Relaxed point defects in Ag2HgGeSe2S2 (C2)

Each is one defect in a periodic cell, named by the atoms that it adds and removes. Nearby atoms may have rearranged, and its site needn't be the most stable one. Unless it was free, the lattice is the bulk crystal's, which may come from another functional.

Pb in place of one Se atom (Ag12Ge6Hg6PbS12Se11, charge -2), loosely relaxed in r2SCAN+rVV10:
48
Lattice="3.9668 -8.5301 5.2392 3.9668 8.5301 5.2392 -5.0442 0 10.3666" pbc="T T T"
S 0.372 -1.411 1.692
Ag 1.533 -2.437 3.637
Ag 2.323 3.599 3.668
Pb 0.337 1.494 4.204
Hg 3.701 -0.338 5.345
Hg 3.97 -6.083 5.364
Se 1.212 -0.84 5.662
Se 1.742 4.107 6.208
Ag -0.576 0.826 6.963
S 4.445 1.645 7.032
S -2.012 -1.306 7.139
S 4.42 -4.483 7.294
Ge 2.449 -3.128 7.483
Ge 2.651 8.427 7.785
Ge 2.712 2.735 7.903
S 0.955 -4.393 8.729
Ag 5.324 0.086 8.717
S 1.088 1.474 8.732
Ag -0.913 -2.754 8.851
Ag -0.98 2.939 8.927
Se 3.592 -1.829 9.361
Se -2.978 1.158 9.513
Se 3.647 4.15 9.596
Hg 1.556 5.584 10.301
Hg 1.759 -6.168 10.519
Hg 1.663 -0.562 10.525
Se 5.725 1.116 11.129
Se -0.488 4.138 11.226
Se -0.647 -1.623 11.304
Ag 3.651 -2.58 11.849
Ag -2.65 0.056 11.954
Ag 4.034 3.066 11.96
S 2.095 1.429 12.281
S 1.815 -4.138 12.526
Ge 0.359 2.656 12.899
Ge 0.1 8.325 12.994
Ge 0.095 -2.934 13.167
S -1.409 1.511 13.553
S 4.811 -1.353 13.663
S -1.659 -4.096 13.878
Ag 2.884 0.164 14.274
Se 1.095 4.014 14.73
Se 0.846 -1.508 14.945
Hg -1.033 5.336 15.572
Se 3.288 1.278 16.58
Ag 1.282 -2.947 17.135
Ag 1.452 3.119 17.228
S 2.319 -1.419 18.862

Pb in place of one Se atom (Ag12Ge6Hg6PbS12Se11), relaxed in r2SCAN+rVV10:
48
Lattice="3.9668 -8.5301 5.2392 3.9668 8.5301 5.2392 -5.0442 0 10.3666" pbc="T T T"
S 0.445 -1.382 1.715
Ge -1.185 -0.067 2.606
Ag 1.451 -2.459 3.658
Ag 1.923 3.48 3.664
Pb 0.297 1.163 4.699
Hg 3.902 5.352 5.168
Hg 3.901 -0.247 5.259
Se 1.795 -1.622 6.116
Se 1.709 4.149 6.173
S -2.089 -1.329 6.901
S 4.449 1.631 7.01
S 4.28 -4.418 7.177
Ag -0.062 -0.096 7.393
Ge 2.714 2.738 7.835
Ge 2.636 -3.064 7.887
S 0.899 -4.139 8.693
S 1.011 1.599 8.717
Ag -1.051 -2.523 8.804
Ag 5.573 0.391 8.812
Ag -1.046 3.082 8.823
Se 3.66 -1.551 9.423
Se -2.957 1.215 9.422
Se 3.602 4.115 9.562
Hg 1.359 5.365 10.137
Hg 1.796 -6.207 10.544
Hg 1.577 -0.426 10.569
Se -0.676 4.109 11.238
Se -0.675 -1.546 11.292
Se 5.691 1.211 11.297
Ag 3.642 -2.414 11.878
Ag -2.662 0.2 11.876
Ag 3.954 3.168 12.02
S 1.847 -4.08 12.341
S 2.025 1.527 12.309
Ge 0.252 2.701 12.933
Ge 0.111 -2.95 13.08
S -1.551 1.557 13.636
S 4.905 -1.294 13.665
S -1.665 -4.107 13.769
Ag 2.894 0.142 14.181
Se 1.028 4.134 14.679
Se 0.966 -1.604 14.871
Hg -1.227 -6.16 15.397
Se 3.296 1.335 16.476
Ag 1.451 3.155 17.08
Ag 1.181 -2.865 17.234
Ge 4.088 -0.142 18.134
S 2.34 -1.332 18.854

Pb in place of one Se atom (Ag12Ge6Hg6PbS12Se11, charge +2), loosely relaxed in r2SCAN+rVV10:
48
Lattice="3.9668 -8.5301 5.2392 3.9668 8.5301 5.2392 -5.0442 0 10.3666" pbc="T T T"
S 0.383 -1.317 1.696
Ag 1.427 -2.272 3.677
Ag 1.888 3.333 3.784
Pb 0.619 0.666 4.386
Se 1.972 -1.684 6.139
Se 1.796 4.215 6.187
S -2.009 -1.249 6.889
S 4.518 1.676 7.071
S 4.328 -4.539 7.24
Ag 0.099 -0.14 7.286
Ge 2.736 2.766 7.843
Ge 2.728 -3.157 7.939
S 0.834 -4.154 8.568
S 1.002 1.63 8.643
Ag 5.564 0.218 8.753
Ag -1.033 -2.403 8.852
Ag -1.066 3.039 8.924
Se 3.609 -1.558 9.455
Se -2.945 1.201 9.504
Se 3.637 4.203 9.512
Hg 1.411 5.383 10.211
Hg 1.469 -0.371 10.462
Hg 0.682 -5.551 10.705
Se 5.656 1.197 11.19
Se -0.663 4.176 11.25
Se -0.724 -1.526 11.337
Ag 3.663 -2.48 11.854
Ag 3.953 3.139 11.874
Ag -2.739 0.214 12.127
S 2.017 1.559 12.199
S 1.857 -4.107 12.402
Ge 0.278 2.736 12.882
Ge 6.569 -0.056 13.008
Ge 0.188 8.364 12.985
Ge 0.077 -2.932 13.11
S -1.713 -4.094 13.735
S 4.851 -1.337 13.665
S -1.435 1.542 13.726
Ag 2.772 0.011 13.917
Se 1.153 4.14 14.616
Se 1.028 -1.729 14.926
Hg -1.23 -6.14 15.365
Hg -1.036 5.229 15.518
Hg -0.899 -0.246 15.839
Se 3.114 1.016 16.414
Ag 1.535 3.147 17.005
Ag 1.17 -2.913 17.383
S 2.431 -1.391 18.935

Pb in place of one Se atom (Ag12Ge6Hg6PbS12Se11, charge -1, atomic moments summing to 0.7 μB), loosely relaxed in r2SCAN+rVV10:
48
Lattice="3.9668 -8.5301 5.2392 3.9668 8.5301 5.2392 -5.0442 0 10.3666" pbc="T T T"
S 0.382 -1.438 1.665
Ag 1.476 -2.28 3.701
Ag 2.174 3.52 3.674
Pb 0.435 1.184 4.317
Hg 3.879 -6.069 5.184
Hg 3.828 -0.276 5.314
Se 1.517 -1.194 6.034
Se 1.709 4.116 6.19
Ag -0.523 0.725 7.011
S 4.45 1.676 7.008
S -2.027 -1.311 7.073
S 4.312 -4.507 7.275
Ge 2.528 -3.07 7.725
Ge 2.693 8.426 7.754
Ge 2.714 2.759 7.881
S 0.926 -4.298 8.709
Ag 5.388 0.176 8.702
S 1.098 1.498 8.729
Ag -0.993 -2.695 8.842
Ag -0.992 2.941 8.903
Se 3.628 -1.71 9.445
Se -2.997 1.162 9.491
Se 3.656 4.181 9.559
Hg 1.499 5.528 10.244
Hg 1.887 -6.22 10.482
Hg 1.625 -0.47 10.575
Se 5.689 1.135 11.153
Se -0.543 4.127 11.228
Se -0.646 -1.597 11.295
Ag 3.602 -2.581 11.917
Ag -2.664 0.067 11.944
Ag 4.043 3.134 11.94
S 2.11 1.486 12.297
S 1.787 -4.183 12.462
Ge 0.349 2.677 12.912
Ge 0.101 8.337 12.941
Ge 0.083 -2.96 13.131
S 4.838 -1.311 13.642
S -1.433 1.506 13.563
S -1.723 -4.049 13.842
Ag 2.856 0.148 14.253
Se 1.066 4.048 14.732
Se 0.911 -1.582 14.918
Hg -1.117 5.323 15.494
Se 3.352 1.32 16.517
Ag 1.206 -2.993 17.176
Ag 1.508 3.096 17.2
S 2.305 -1.396 18.818

Pb in place of one Se atom (Ag12Ge6Hg6PbS12Se11, charge +1, atomic moments summing to 0.7 μB), loosely relaxed in r2SCAN+rVV10:
48
Lattice="3.9668 -8.5301 5.2392 3.9668 8.5301 5.2392 -5.0442 0 10.3666" pbc="T T T"
S 0.444 -1.314 1.763
Ge -1.236 -0.046 2.641
Ag 1.48 -2.59 3.544
Ag 1.861 3.458 3.685
Pb 0.16 1.252 4.785
Hg 3.828 -6.181 5.093
Hg 3.909 -0.247 5.244
Hg 3.908 5.418 5.211
Se 1.799 -1.664 6.023
Se 1.745 4.176 6.185
S -2.051 -1.277 6.864
S 4.469 1.603 7.004
S 4.282 -4.391 7.172
Ag 0.026 -0.141 7.361
Ge 2.734 2.722 7.821
Ge 2.648 -3.015 7.859
S 0.872 -4.091 8.624
S 1.024 1.584 8.698
Ag -1.098 -2.499 8.798
Ag 5.568 0.35 8.809
Ag -1.025 3.064 8.884
Se 3.655 -1.543 9.431
Se -2.94 1.228 9.443
Se 3.615 4.083 9.559
Hg 1.39 5.349 10.151
Hg 1.597 -5.967 10.445
Hg 1.595 -0.37 10.594
Se -0.65 -1.57 11.277
Se 5.677 1.192 11.293
Se -0.658 4.117 11.261
Ag 3.663 -2.441 11.872
Ag -2.606 0.173 11.873
Ag 3.946 3.122 12.006
S 1.895 -4.111 12.374
S 2 1.532 12.368
Ge 0.16 8.404 12.917
Ge 0.221 2.711 12.976
Ge 0.118 -2.978 13.064
S 4.891 -1.327 13.675
S -1.594 1.559 13.657
S -1.633 -4.174 13.753
Ag 2.881 0.083 14.194
Se 1.015 4.167 14.699
Se 0.958 -1.646 14.864
Se 3.309 1.329 16.447
Ag 1.452 3.127 17.06
Ag 1.212 -2.878 17.245
S 2.372 -1.32 18.833
